Relaxed surfaces of CuPd3Mg4 (Im-3m)

Miller indices refer to the conventional cell with roughly a = 6.3 Å. A slab's termination, or an adsorbate's site, needn't be the most stable one. Unless it was free, the lattice is the bulk crystal's, which may come from another functional.

A (110) slab (3 Cu, 12 Mg and 9 Pd atoms), relaxed in r2SCAN with the first 8 atoms held:
24
Lattice="5.4593 0 0 -1.8198 5.1471 0 0 0 25.4637" pbc="T T F"
Cu 0 0 11.617
Mg 2.73 0 11.617
Mg -0.91 2.574 11.617
Pd 1.82 2.574 11.617
Mg 0.91 1.287 13.846
Pd 3.64 1.287 13.846
Pd 0 3.86 13.846
Mg 2.73 3.86 13.846
Mg 2.73 0 7.091
Mg -0.91 2.574 7.091
Pd 0 0 7.323
Cu 1.82 2.574 7.379
Mg 0.891 1.26 9.442
Pd 3.605 1.311 9.36
Pd 0.035 3.836 9.36
Mg 2.749 3.887 9.442
Mg 2.73 0 16.024
Mg -0.91 2.574 16.024
Pd 0 0 16.095
Cu 1.82 2.574 16.165
Pd 3.608 1.309 18.109
Pd 0.031 3.838 18.109
Mg 0.899 1.271 18.423
Mg 2.741 3.876 18.423

A (211) slab (4 Cu, 16 Mg and 12 Pd atoms), relaxed in r2SCAN:
32
Lattice="5.4593 0 0 0 8.915 0 0 0 24.6141" pbc="T T F"
Mg 2.698 2.286 7.184
Pd 5.369 2.126 7.551
Mg 0.852 4.502 8.349
Mg 1.045 8.769 8.373
Cu 3.766 0.262 8.585
Pd 3.58 4.367 8.642
Mg 4.409 6.74 9.493
Pd 1.8 2.166 9.732
Pd 1.719 6.591 9.79
Mg 4.531 2.31 9.95
Cu 5.389 4.65 10.94
Pd 5.422 8.862 10.927
Mg 2.685 8.871 11.04
Mg 2.645 4.402 11.087
Pd 3.729 6.618 12.197
Mg 0.862 2.25 12.281
Mg 0.958 6.708 12.333
Pd 3.55 2.161 12.417
Mg 4.634 8.859 13.527
Mg 4.594 4.414 13.574
Cu 1.89 0.192 13.674
Pd 1.857 4.404 13.687
Mg 2.748 6.768 14.664
Pd 0.1 2.134 14.824
Pd 0.02 6.623 14.882
Mg 2.87 2.283 15.121
Cu 3.513 4.72 16.029
Pd 3.699 8.825 15.972
Mg 0.775 4.312 16.241
Mg 0.967 0.044 16.265
Pd 1.91 6.584 17.063
Mg 4.581 6.744 17.43

A (321) slab (7 Cu, 28 Mg and 21 Pd atoms), relaxed in r2SCAN with the first 24 atoms held:
56
Lattice="5.4593 0 0 -1.8198 13.6178 0 0 0 25.271" pbc="T T F"
Pd 1.82 5.35 10.53
Mg 4.549 5.35 10.53
Mg 0.91 12.159 10.53
Pd 3.64 12.159 10.53
Cu 0 2.918 11.372
Mg 2.73 2.918 11.372
Mg -0.91 9.727 11.372
Pd 1.82 9.727 11.372
Mg 0.91 0.486 12.214
Pd 3.64 0.486 12.214
Pd 0 7.295 12.214
Mg 2.73 7.295 12.214
Mg 0.91 4.864 13.057
Pd 3.64 4.864 13.057
Cu 0 11.672 13.057
Mg 2.73 11.672 13.057
Pd 1.82 2.432 13.899
Mg 4.549 2.432 13.899
Mg 0.91 9.241 13.899
Pd 3.64 9.241 13.899
Pd 0 0 14.741
Mg 2.73 0 14.741
Mg -0.91 6.809 14.741
Cu 1.82 6.809 14.741
Mg 2.733 1.548 7.202
Mg -0.837 8.325 7.178
Pd -0.062 1.285 7.435
Pd 1.881 8.161 7.489
Mg 2.744 5.732 7.89
Mg -0.792 12.565 7.95
Pd -0.031 5.939 8.141
Cu 1.937 12.83 8.146
Mg 0.86 3.441 8.75
Mg 2.714 10.288 8.764
Pd 3.634 3.417 8.902
Pd 0.011 10.202 8.891
Cu 3.59 7.787 9.606
Pd 1.839 0.984 9.679
Mg 4.567 1.012 9.805
Mg 0.88 7.78 9.78
Mg 2.744 4.388 15.486
Mg -0.844 11.173 15.452
Pd 0.022 4.367 15.586
Pd 1.896 11.16 15.621
Cu 3.511 1.977 16.428
Pd -0.001 8.739 16.395
Mg 0.865 1.888 16.482
Mg 2.762 8.708 16.517
Pd 3.634 6.246 17.118
Pd -0.1 13.011 17.144
Mg 2.61 13.243 17.328
Mg 0.897 6.374 17.362
Pd 1.881 3.92 17.813
Cu 3.695 10.888 17.759
Mg 0.872 10.665 18.038
Mg 4.556 3.881 18.068

A (310) slab (6 Cu, 24 Mg and 18 Pd atoms), relaxed in r2SCAN with the first 16 atoms held:
48
Lattice="6.3038 0 0 -3.1519 9.9672 0 0 0 25.2839" pbc="T T F"
Pd 0 1.993 11.147
Cu 3.152 1.993 11.147
Mg -1.576 6.977 11.147
Mg 1.576 6.977 11.147
Mg 1.576 0 12.144
Mg 4.728 0 12.144
Pd 0 4.984 12.144
Pd 3.152 4.984 12.144
Mg 1.576 2.99 13.14
Mg 4.728 2.99 13.14
Pd 0 7.974 13.14
Cu 3.152 7.974 13.14
Pd 0 0.997 14.137
Pd 3.152 0.997 14.137
Mg -1.576 5.98 14.137
Mg 1.576 5.98 14.137
Pd 3.152 0.207 7.333
Cu 0 0.367 7.308
Mg 1.566 4.841 7.287
Mg 4.737 4.841 7.287
Mg -1.586 8.123 8.02
Mg 1.586 8.123 8.02
Pd 0 2.934 8.214
Pd 3.152 2.974 8.269
Pd 3.152 6.096 9.028
Cu 0 6.116 9.088
Mg 1.588 1.004 9.225
Mg 4.716 1.004 9.225
Pd 0 8.918 10.117
Pd 3.152 8.945 10.145
Mg 1.569 4.029 10.159
Mg 4.735 4.029 10.159
Mg -1.57 8.942 15.128
Mg 1.57 8.942 15.128
Cu 0 4.036 15.213
Pd 3.152 4.026 15.162
Mg 1.57 1.99 16.053
Mg 4.734 1.99 16.053
Pd 0 6.855 16.221
Pd 3.152 6.903 16.22
Pd 0 0.029 17.049
Cu 3.152 0.135 17.114
Mg 1.592 4.887 17.273
Mg 4.712 4.887 17.273
Pd 0 2.843 17.897
Pd 3.152 2.763 17.926
Mg -1.571 8.124 17.983
Mg 1.571 8.124 17.983
